Relaxed structures from a DFT study of gaseous AgCl(CNMe); name: chloro(methyl isocyanide)silver

They can include metastable forms and fragments. An ion may have rearranged or come apart. Learned potentials proposed many of the starting structures.

The neutral form of AgCl(CNMe) (1 Ag, 2 C, 1 Cl, 3 H and 1 N atoms, singlet), relaxed in ωB97X-D3(BJ):
8
pbc="F F F"
Ag -1.02 -0.683 2.526
Cl -1.85 -1.236 4.578
C -0.281 -0.187 0.695
N 0.138 0.093 -0.342
C 0.657 0.439 -1.625
H 0.552 -0.416 -2.292
H 0.097 1.287 -2.017
H 1.709 0.703 -1.523

The cation of AgCl(CNMe) (1 Ag, 2 C, 1 Cl, 3 H and 1 N atoms, charge +1, doublet), relaxed in ωB97X-D3(BJ):
8
pbc="F F F"
Ag -1.024 -0.664 2.558
Cl -1.908 -1.213 4.691
C -0.265 -0.176 0.672
N 0.15 0.093 -0.362
C 0.668 0.429 -1.657
H 0.52 -0.422 -2.319
H 0.129 1.3 -2.028
H 1.729 0.654 -1.555

The anion of AgCl(CNMe) (1 Ag, 2 C, 1 Cl, 3 H and 1 N atoms, charge -1, doublet), relaxed in ωB97X-D3(BJ):
8
pbc="F F F"
Ag -0.829 -0.439 2.059
Cl -0.459 -0.863 4.356
C -1.31 -0.086 0.084
N -0.851 0.153 -1.033
C 0.588 0.282 -1.305
H 0.885 -0.459 -2.054
H 0.793 1.276 -1.716
H 1.182 0.136 -0.392
